Relaxed point defects in Ba2TeSe (R-3m)

Each is one defect in a periodic cell, named by the atoms that it adds and removes. Nearby atoms may have rearranged, and its site needn't be the most stable one. Unless it was free, the lattice is the bulk crystal's, which may come from another functional.

Ba in place of one Se atom (Ba25Se11Te12, charge -2, atomic moments summing to 0.8 μB), loosely relaxed in r2SCAN+rVV10:
48
Lattice="9.6196 0 0 4.8098 8.3308 0 0 0 23.6448" pbc="T T T"
Ba 2.397 1.38 2.067
Ba 7.224 1.38 2.072
Ba 4.81 5.56 2.072
Ba 9.62 5.55 2.093
Se 4.813 2.776 3.858
Se 9.625 2.763 3.902
Se 12.033 6.944 3.908
Se 7.209 6.95 3.902
Ba 0.007 0.004 5.818
Ba 4.822 0.051 5.75
Ba 2.457 4.15 5.752
Ba 7.197 4.156 5.755
Te 9.642 5.567 7.716
Te 7.209 1.403 7.846
Te 4.819 5.54 7.849
Te 2.415 1.392 7.857
Ba 9.615 2.945 9.851
Ba 7.359 6.852 9.852
Ba 11.906 6.872 9.867
Ba 4.808 2.773 9.995
Ba 0.027 0.018 11.75
Se 2.401 4.159 11.799
Se 7.219 4.164 11.805
Se 9.615 8.327 11.798
Ba 9.621 5.551 13.617
Ba 7.127 1.42 13.715
Ba 2.522 1.451 13.735
Ba 4.797 5.461 13.714
Te 4.813 2.778 15.839
Te 9.614 2.786 15.764
Te 7.225 6.924 15.766
Te 11.993 6.921 15.78
Ba 7.232 4.169 17.843
Ba 14.419 8.319 17.785
Ba 11.984 4.163 17.85
Ba 9.603 8.292 17.851
Se 2.394 1.379 19.701
Se 7.219 1.378 19.706
Se 9.615 5.548 19.742
Se 4.806 5.557 19.706
Ba 4.81 2.772 21.523
Ba 9.618 2.763 21.539
Ba 7.205 6.941 21.539
Ba 12.03 6.941 21.537
Te 2.402 4.161 23.629
Te 7.216 4.159 23.631
Te 4.808 8.323 23.628
Te 9.62 8.321 23.63

Ba in place of one Se atom (Ba25Se11Te12, charge -4), relaxed in r2SCAN+rVV10:
48
Lattice="9.6196 0 0 4.8098 8.3308 0 0 0 23.6448" pbc="T T T"
Te 7.237 4.173 -0.002
Te 12.008 4.162 0.022
Te 9.61 8.311 0.021
Ba 2.388 1.375 2.078
Ba 7.23 1.376 2.074
Ba 9.618 5.548 2.131
Ba 4.811 5.567 2.074
Se 4.832 2.787 3.823
Se 9.618 2.747 3.935
Se 7.192 6.955 3.936
Se 12.053 6.958 3.898
Ba 4.808 0.097 5.716
Ba 2.489 4.118 5.712
Ba 7.175 4.144 5.763
Ba 14.426 8.328 5.804
Te 9.736 5.617 7.499
Te 2.362 1.365 7.924
Te 7.214 1.359 7.906
Te 4.781 5.562 7.905
Ba 9.431 3.25 9.742
Ba 7.529 6.539 9.739
Ba 11.818 6.821 9.924
Ba 4.791 2.764 10.006
Ba 0.593 0.349 10.782
Se 11.919 4.018 11.82
Se 9.437 8.308 11.815
Se 7.143 4.124 11.887
Ba 9.558 5.514 13.647
Ba 7.159 1.372 13.684
Ba 4.771 5.511 13.679
Ba 2.482 1.43 13.908
Te 9.583 2.768 15.848
Te 11.986 6.915 15.798
Te 4.838 2.794 15.866
Te 7.198 6.905 15.852
Ba 7.223 4.164 17.93
Ba 12.002 4.169 17.905
Ba 9.619 8.3 17.902
Ba 14.395 8.303 17.88
Se 2.408 1.382 19.719
Se 9.627 5.555 19.748
Se 7.205 1.375 19.767
Se 4.797 5.54 19.767
Ba 4.813 2.774 21.584
Ba 9.627 2.772 21.575
Ba 7.218 6.944 21.577
Ba 12.031 6.941 21.58
Te 0.014 0.003 23.622

Ba in place of one Se atom (Ba25Se11Te12, charge +3, atomic moments summing to 0.2 μB), loosely relaxed in r2SCAN+rVV10:
48
Lattice="9.6196 0 0 4.8098 8.3308 0 0 0 23.6448" pbc="T T T"
Te 0.016 0.001 0.004
Te 12.014 4.154 0.014
Te 9.606 8.321 0.012
Ba 2.365 1.358 2.017
Ba 7.21 1.354 2
Ba 9.583 5.527 2.028
Ba 4.788 5.553 2.001
Se 4.786 2.751 3.861
Se 11.979 6.907 3.942
Se 9.578 2.73 3.962
Se 7.155 6.926 3.965
Ba 4.74 0.032 5.587
Ba 2.411 4.064 5.584
Ba 7.119 4.103 5.589
Ba 14.338 8.275 5.694
Te 9.711 5.582 7.583
Te 7.07 1.298 7.859
Te 4.653 5.477 7.861
Te 2.212 1.269 8.107
Ba 7.298 6.479 9.519
Ba 9.27 3.054 9.559
Ba 4.766 2.752 9.926
Ba 11.877 6.857 9.91
Ba 1.536 0.849 11.449
Se 11.839 3.885 11.848
Se 7.113 4.123 11.802
Se 9.32 8.302 11.84
Ba 9.52 5.499 13.731
Ba 7.127 1.384 13.772
Ba 4.765 5.486 13.781
Ba 2.746 1.615 14.492
Te 7.148 6.917 15.748
Te 11.958 6.898 15.7
Te 9.542 2.733 15.758
Te 5.1 2.944 16.046
Ba 14.382 8.305 17.949
Ba 12.03 4.222 18.017
Ba 9.678 8.311 18.016
Ba 7.362 4.257 18.117
Se 2.395 1.378 19.645
Se 7.226 1.396 19.738
Se 4.818 5.555 19.734
Se 9.706 5.602 19.808
Ba 4.802 2.772 21.596
Ba 9.645 2.764 21.608
Ba 7.216 6.964 21.606
Ba 12.065 6.965 21.648
Te 7.206 4.153 23.631

Ba in place of one Se atom (Ba25Se11Te12, charge +1, atomic moments summing to 0.1 μB), loosely relaxed in r2SCAN+rVV10:
48
Lattice="9.6196 0 0 4.8098 8.3308 0 0 0 23.6448" pbc="T T T"
Te 7.229 4.169 0.012
Te 12.02 4.172 0.009
Te 4.812 8.326 0.002
Te 9.626 8.318 0.01
Ba 2.392 1.376 2.032
Ba 7.223 1.374 2.04
Ba 4.807 5.558 2.042
Ba 9.622 5.549 2.085
Se 4.808 2.766 3.894
Se 9.628 2.767 3.953
Se 12.04 6.948 3.967
Se 7.214 6.951 3.953
Ba 0.01 0.004 5.694
Ba 4.804 0.063 5.72
Ba 2.466 4.121 5.714
Ba 7.153 4.126 5.707
Te 9.629 5.55 7.532
Te 4.792 5.574 7.947
Te 2.408 1.377 8.024
Te 7.223 1.355 7.963
Ba 9.623 3.284 9.936
Ba 4.809 8.309 9.859
Ba 7.679 6.684 9.956
Ba 11.55 6.677 10.04
Ba 4.832 2.8 10.087
Se 4.769 0.049 11.934
Se 2.416 4.105 11.927
Se 7.184 4.135 11.939
Ba 4.824 5.543 13.734
Ba 2.445 1.424 13.839
Ba 7.213 1.414 13.759
Ba 9.608 5.544 13.751
Te 4.824 2.786 15.809
Te 9.611 2.763 15.807
Te 7.197 6.941 15.796
Te 12.034 6.943 15.78
Ba 7.231 4.176 17.928
Ba 12.015 4.178 17.913
Ba 9.626 8.313 17.908
Ba 14.423 8.324 17.902
Se 2.41 1.388 19.723
Se 7.21 1.39 19.729
Se 4.811 5.546 19.73
Se 9.625 5.554 19.741
Ba 4.813 2.776 21.576
Ba 9.627 2.769 21.573
Ba 7.215 6.948 21.574
Ba 12.035 6.947 21.575

Ba in place of one Se atom (Ba25Se11Te12, charge -1, atomic moments summing to 1 μB), relaxed in r2SCAN+rVV10:
48
Lattice="9.6196 0 0 4.8098 8.3308 0 0 0 23.6448" pbc="T T T"
Ba 2.394 1.378 2.062
Ba 7.222 1.382 2.061
Ba 9.62 5.548 2.087
Ba 4.81 5.56 2.062
Se 4.809 2.779 3.864
Se 9.622 2.76 3.904
Se 7.213 6.946 3.907
Se 12.033 6.95 3.907
Ba 4.817 0.062 5.736
Ba 2.444 4.161 5.742
Ba 7.187 4.154 5.742
Ba 0.008 -0.001 5.805
Te 9.623 5.585 7.693
Te 4.815 5.53 7.848
Te 2.407 1.399 7.859
Te 7.221 1.389 7.862
Ba 9.609 2.999 9.811
Ba 7.356 6.846 9.844
Ba 11.891 6.852 9.851
Ba 4.81 2.764 9.994
Ba 0.05 0.074 11.67
Se 12.006 4.141 11.802
Se 7.225 4.158 11.8
Se 9.612 8.321 11.799
Ba 9.618 5.553 13.632
Ba 7.107 1.427 13.745
Ba 4.798 5.424 13.742
Ba 2.547 1.455 13.762
Te 9.619 2.782 15.766
Te 7.217 6.927 15.769
Te 12.001 6.919 15.783
Te 4.822 2.767 15.858
Ba 14.419 8.318 17.802
Ba 7.239 4.165 17.854
Ba 11.999 4.154 17.855
Ba 9.61 8.29 17.862
Se 2.397 1.376 19.71
Se 7.216 1.38 19.71
Se 9.623 5.546 19.732
Se 4.809 5.554 19.711
Ba 4.809 2.773 21.538
Ba 9.62 2.77 21.544
Ba 7.213 6.937 21.543
Ba 12.029 6.939 21.545
Te 2.403 4.16 23.635
Te 7.217 4.16 23.636
Te 4.81 8.324 23.627
Te 9.62 8.321 23.633

Ba in place of one Te atom (Ba25Se12Te11, charge +2, atomic moments summing to 0.5 μB), relaxed in r2SCAN+rVV10:
48
Lattice="9.6196 0 0 4.8098 8.3308 0 0 0 23.6448" pbc="T T T"
Te 7.391 3.988 0.019
Te 9.741 8.277 0.014
Ba 2.44 1.409 2.171
Ba 4.886 5.534 2.217
Ba 9.703 5.535 2.157
Ba 7.043 1.553 2.653
Se 7.265 6.944 3.907
Se 12.077 6.954 3.934
Se 9.665 2.789 3.989
Se 4.677 2.872 4.063
Ba 0.058 0.003 5.888
Ba 7.25 4.229 5.941
Ba 12 4.22 5.943
Ba 9.595 8.326 5.933
Te 2.412 1.397 7.932
Te 7.232 1.386 7.865
Te 4.828 5.563 7.92
Te 9.611 5.579 7.95
Ba 4.833 2.77 10.009
Ba 9.626 2.774 10.011
Ba 7.223 6.944 10.03
Ba 12.041 6.94 10.008
Se 2.424 4.153 11.837
Se 7.243 4.158 11.844
Se 4.822 8.319 11.823
Se 9.647 8.313 11.838
Ba 2.417 1.351 13.631
Ba 7.252 1.362 13.631
Ba 4.839 5.547 13.637
Ba 9.654 5.534 13.666
Te 4.845 2.731 15.682
Te 9.644 2.712 15.767
Te 7.247 6.907 15.768
Te 12.089 6.945 15.79
Ba 2.473 4.092 17.644
Ba 7.192 4.076 17.721
Ba 9.633 8.323 17.714
Ba 4.893 8.276 17.829
Se 9.53 5.531 19.485
Se 2.543 1.368 19.686
Se 4.882 5.44 19.659
Se 7.393 1.314 19.961
Ba 11.9 6.602 21.107
Ba 9.902 2.99 21.269
Ba 4.862 2.759 21.517
Ba 7.216 6.917 21.494
Ba 8.17 0.685 23.198
Te 2.525 4.252 23.62

Ba in place of one Te atom (Ba25Se12Te11, charge +4), loosely relaxed in r2SCAN+rVV10:
48
Lattice="9.6196 0 0 4.8098 8.3308 0 0 0 23.6448" pbc="T T T"
Te 7.331 4.052 0.018
Te 9.863 8.289 0.04
Ba 9.702 5.497 2.181
Ba 2.59 1.408 2.297
Ba 4.818 5.386 2.311
Ba 6.981 1.511 2.871
Se 7.216 6.906 3.807
Se 9.696 2.692 3.86
Se 12.085 6.9 3.896
Se 4.64 2.868 4.211
Ba 4.875 8.3 5.918
Ba 11.938 4.22 6.047
Ba 7.261 4.254 6.005
Ba 9.551 8.271 6.021
Te 7.215 1.38 7.789
Te 2.376 1.382 7.941
Te 4.806 5.55 7.911
Te 9.578 5.572 8.009
Ba 4.824 2.766 10.005
Ba 9.589 2.76 10.021
Ba 12.031 6.966 10.013
Ba 7.192 6.95 10.061
Se 9.611 0.003 11.82
Se 7.221 4.16 11.839
Se 12.019 4.161 11.799
Se 9.634 8.329 11.835
Ba 2.392 1.381 13.572
Ba 7.246 1.374 13.592
Ba 9.641 5.541 13.606
Ba 4.802 5.557 13.566
Te 4.849 2.765 15.647
Te 7.223 6.93 15.722
Te 9.642 2.745 15.79
Te 12.086 6.965 15.771
Ba 4.796 0.023 17.579
Ba 2.501 4.121 17.563
Ba 7.174 4.134 17.614
Ba 4.872 8.288 17.75
Se 9.571 5.617 19.396
Se 2.537 1.324 19.726
Se 4.952 5.533 19.779
Se 7.547 1.229 20.178
Ba 9.943 3.1 21.091
Ba 11.915 6.545 21.158
Ba 7.42 6.863 21.386
Ba 4.857 2.76 21.473
Ba 8.19 0.916 23.262
Te 2.461 4.069 23.623

Ba in place of one Te atom (Ba25Se12Te11, charge -2, atomic moments summing to 0.7 μB), loosely relaxed in r2SCAN+rVV10:
48
Lattice="9.6196 0 0 4.8098 8.3308 0 0 0 23.6448" pbc="T T T"
Ba 9.611 5.548 2.044
Ba 2.472 1.424 2.136
Ba 4.792 5.485 2.128
Ba 7.131 1.403 2.15
Se 4.805 2.777 3.98
Se 9.612 2.794 3.961
Se 7.229 6.924 3.963
Se 11.995 6.921 3.969
Ba 4.807 8.326 5.728
Ba 7.231 4.175 5.794
Ba 11.998 4.169 5.798
Ba 9.61 8.306 5.799
Te 2.388 1.379 7.879
Te 7.221 1.379 7.879
Te 4.805 5.562 7.88
Te 9.615 5.55 7.918
Ba 4.803 2.772 9.943
Ba 9.612 2.765 9.96
Ba 7.201 6.942 9.959
Ba 12.026 6.942 9.959
Se 4.81 0 11.806
Se 9.618 0.001 11.806
Se 7.214 4.166 11.805
Se 12.023 4.167 11.805
Ba 2.404 1.39 13.65
Ba 7.227 1.391 13.654
Ba 4.815 5.566 13.653
Ba 9.625 5.559 13.67
Te 4.811 2.779 15.69
Te 9.627 2.767 15.735
Te 7.207 6.955 15.734
Te 12.036 6.951 15.734
Ba 4.817 0.029 17.814
Ba 2.434 4.161 17.813
Ba 7.195 4.156 17.811
Ba 9.62 0.003 17.882
Se 2.43 1.403 19.648
Se 7.2 1.406 19.648
Se 4.816 5.537 19.649
Se 9.624 5.563 19.621
Ba 9.638 2.876 21.446
Ba 7.294 6.908 21.471
Ba 11.96 6.905 21.487
Ba 4.816 2.782 21.566
Te 4.8 0.001 23.63
Ba 9.631 0.038 23.61
Te 7.227 4.142 23.632
Te 12.015 4.153 23.63

Ba in place of one Te atom (Ba25Se12Te11, charge -4), relaxed in r2SCAN+rVV10:
48
Lattice="9.6196 0 0 4.8098 8.3308 0 0 0 23.6448" pbc="T T T"
Ba 4.81 8.328 0.001
Ba 9.618 5.554 2.033
Ba 2.515 1.446 2.196
Ba 7.125 1.44 2.206
Ba 4.811 5.445 2.213
Se 9.622 2.815 3.989
Se 7.255 6.92 3.997
Se 11.974 6.908 4.009
Se 4.808 2.774 4.065
Ba 4.808 8.328 5.703
Ba 7.249 4.181 5.813
Ba 12.002 4.179 5.823
Ba 9.624 8.302 5.82
Te 2.383 1.371 7.898
Te 7.236 1.379 7.9
Te 4.81 5.57 7.901
Te 9.622 5.555 7.958
Ba 4.81 2.773 9.955
Ba 9.615 2.764 9.98
Ba 7.204 6.943 9.984
Ba 12.032 6.947 9.976
Se 0.002 0 11.823
Se 4.813 0 11.822
Se 2.407 4.166 11.821
Se 7.217 4.165 11.822
Ba 2.402 1.384 13.666
Ba 7.23 1.39 13.661
Ba 4.819 5.566 13.663
Ba 9.623 5.558 13.688
Te 4.81 2.776 15.686
Te 9.628 2.763 15.741
Te 7.198 6.954 15.742
Te 12.052 6.959 15.743
Ba 4.813 0.03 17.818
Ba 2.434 4.154 17.817
Ba 7.187 4.151 17.825
Ba 0.007 0.005 17.937
Se 2.462 1.424 19.628
Se 7.181 1.414 19.641
Se 4.815 5.519 19.648
Se 9.628 5.559 19.572
Ba 9.627 2.888 21.428
Ba 7.313 6.896 21.432
Ba 11.921 6.887 21.44
Ba 4.819 2.78 21.605
Te 4.815 0.002 23.642
Te 2.41 4.169 23.642
Te 7.218 4.169 23.642

Ba in place of one Te atom (Ba25Se12Te11, charge +3, atomic moments summing to 0.2 μB), loosely relaxed in r2SCAN+rVV10:
48
Lattice="9.6196 0 0 4.8098 8.3308 0 0 0 23.6448" pbc="T T T"
Te 7.404 3.971 0.039
Te 9.759 8.281 0.014
Ba 2.477 1.395 2.176
Ba 4.888 5.524 2.218
Ba 9.714 5.534 2.176
Ba 7.01 1.563 2.782
Se 9.683 2.751 3.929
Se 7.264 6.937 3.883
Se 12.094 6.947 3.906
Se 4.63 2.89 4.089
Ba 4.881 8.325 5.904
Ba 11.977 4.231 5.987
Ba 7.255 4.253 5.973
Ba 9.569 8.314 5.972
Te 7.225 1.388 7.824
Te 2.398 1.401 7.943
Te 4.824 5.563 7.919
Te 9.599 5.583 7.98
Ba 4.837 2.769 10.004
Ba 9.609 2.766 10.014
Ba 7.21 6.951 10.046
Ba 12.044 6.957 10.007
Se 2.418 4.155 11.817
Se 7.236 4.159 11.845
Se 4.815 8.325 11.826
Se 9.645 8.318 11.836
Ba 2.408 1.361 13.593
Ba 7.249 1.361 13.607
Ba 4.822 5.547 13.598
Ba 9.654 5.533 13.628
Te 4.846 2.735 15.669
Te 9.638 2.725 15.768
Te 7.246 6.905 15.75
Te 12.085 6.947 15.787
Ba 2.478 4.087 17.599
Ba 7.183 4.085 17.671
Ba 9.62 8.325 17.667
Ba 4.886 8.28 17.773
Se 9.501 5.557 19.482
Se 2.537 1.344 19.705
Se 4.922 5.491 19.712
Se 7.491 1.243 20.078
Ba 11.898 6.538 21.088
Ba 9.932 3.032 21.229
Ba 4.86 2.762 21.506
Ba 7.274 6.895 21.523
Ba 8.121 0.751 23.206
Te 2.524 4.218 23.62

Ba in place of one Te atom (Ba25Se12Te11, charge +1, atomic moments summing to 0.4 μB), relaxed in r2SCAN+rVV10:
48
Lattice="9.6196 0 0 4.8098 8.3308 0 0 0 23.6448" pbc="T T T"
Te 7.351 4.026 0.019
Te 9.781 8.283 0.019
Ba 2.389 1.381 2.096
Ba 9.699 5.516 2.129
Ba 4.857 5.56 2.183
Ba 7.063 1.521 2.616
Se 7.267 6.925 3.932
Se 4.675 2.841 4.046
Se 9.661 2.785 4.014
Se 12.027 6.933 4.008
Ba 7.236 4.214 5.901
Ba 12.004 4.203 5.912
Ba 4.86 8.322 5.859
Ba 9.584 8.321 5.899
Te 2.407 1.39 7.939
Te 7.231 1.381 7.874
Te 4.829 5.557 7.929
Te 9.607 5.57 7.948
Ba 4.832 2.766 10.001
Ba 9.623 2.773 10.002
Ba 7.225 6.941 10.022
Ba 12.038 6.938 9.997
Se 2.425 4.154 11.836
Se 7.243 4.157 11.846
Se 4.824 8.319 11.827
Se 9.648 8.314 11.841
Ba 2.422 1.356 13.647
Ba 7.255 1.366 13.646
Ba 4.843 5.547 13.651
Ba 9.658 5.535 13.681
Te 4.85 2.739 15.69
Te 9.649 2.717 15.764
Te 7.247 6.912 15.769
Te 12.093 6.947 15.779
Ba 2.477 4.108 17.685
Ba 7.208 4.079 17.766
Ba 9.653 8.327 17.753
Ba 4.892 8.283 17.87
Se 9.545 5.552 19.503
Se 2.551 1.387 19.648
Se 4.89 5.447 19.644
Se 7.35 1.323 19.888
Ba 11.919 6.602 21.159
Ba 9.898 2.977 21.288
Ba 4.861 2.759 21.539
Ba 7.213 6.952 21.544
Ba 8.254 0.725 23.143
Te 2.528 4.244 23.619

Ba in place of one Te atom (Ba25Se12Te11, charge -1, atomic moments summing to 1 μB), loosely relaxed in r2SCAN+rVV10:
48
Lattice="9.6196 0 0 4.8098 8.3308 0 0 0 23.6448" pbc="T T T"
Ba 9.614 5.543 2.049
Ba 4.795 5.487 2.124
Ba 2.499 1.416 2.171
Ba 7.134 1.385 2.161
Se 4.815 2.779 3.983
Se 9.614 2.792 3.958
Se 7.22 6.924 3.957
Se 11.998 6.916 3.97
Ba 14.424 8.329 5.744
Ba 7.241 4.173 5.81
Ba 11.999 4.167 5.814
Ba 9.615 8.3 5.821
Te 2.389 1.376 7.882
Te 7.219 1.381 7.88
Te 9.618 5.547 7.923
Te 4.808 5.562 7.88
Ba 4.804 2.771 9.949
Ba 9.615 2.762 9.966
Ba 7.203 6.939 9.965
Ba 12.029 6.941 9.964
Se 9.619 0.001 11.806
Se 7.215 4.167 11.807
Se 12.023 4.166 11.806
Se 9.619 8.329 11.807
Ba 2.398 1.39 13.647
Ba 7.227 1.393 13.646
Ba 4.814 5.57 13.646
Ba 9.623 5.558 13.669
Te 4.809 2.782 15.684
Te 9.622 2.763 15.74
Te 7.21 6.955 15.736
Te 12.036 6.955 15.733
Ba 4.813 0.038 17.796
Ba 2.433 4.163 17.796
Ba 7.185 4.156 17.796
Ba 4.81 8.324 17.871
Se 9.619 5.58 19.612
Se 2.423 1.401 19.654
Se 7.207 1.397 19.662
Se 4.812 5.531 19.651
Ba 9.621 2.909 21.396
Ba 7.28 6.905 21.474
Ba 11.954 6.905 21.486
Ba 4.811 2.782 21.563
Te 4.793 0 23.63
Ba 9.659 0.107 23.578
Te 7.239 4.123 23.632
Te 11.994 4.121 23.629

Ba in place of one Te atom (Ba25Se12Te11, charge -3, atomic moments summing to 0.3 μB), relaxed in r2SCAN+rVV10:
48
Lattice="9.6196 0 0 4.8098 8.3308 0 0 0 23.6448" pbc="T T T"
Te 4.815 0.002 -0.001
Te 2.41 4.168 -0.001
Te 7.218 4.169 -0.001
Ba 4.809 8.327 -0.002
Ba 9.628 5.556 2.051
Ba 2.503 1.443 2.206
Ba 7.126 1.431 2.211
Ba 4.803 5.452 2.215
Se 9.619 2.812 3.998
Se 7.25 6.92 3.999
Se 11.982 6.916 4.022
Se 4.812 2.777 4.059
Ba 4.81 8.329 5.725
Ba 7.247 4.182 5.83
Ba 11.997 4.175 5.834
Ba 9.617 8.301 5.834
Te 2.387 1.377 7.904
Te 7.231 1.378 7.903
Te 4.811 5.572 7.903
Te 9.619 5.554 7.959
Ba 4.807 2.773 9.956
Ba 9.617 2.764 9.98
Ba 7.203 6.943 9.98
Ba 12.03 6.943 9.978
Se 0.002 0 11.82
Se 4.813 0.001 11.82
Se 2.408 4.166 11.82
Se 7.217 4.166 11.82
Ba 2.405 1.388 13.661
Ba 7.231 1.389 13.661
Ba 4.818 5.567 13.661
Ba 9.627 5.558 13.684
Te 4.815 2.778 15.681
Te 9.626 2.76 15.737
Te 7.204 6.956 15.737
Te 12.046 6.954 15.736
Ba 4.818 0.031 17.806
Ba 2.438 4.157 17.806
Ba 7.188 4.151 17.81
Ba 0.004 0.004 17.914
Se 2.453 1.417 19.618
Se 7.187 1.413 19.642
Se 4.817 5.522 19.643
Se 9.624 5.555 19.582
Ba 9.634 2.88 21.43
Ba 7.312 6.905 21.429
Ba 11.932 6.891 21.432
Ba 4.808 2.777 21.59
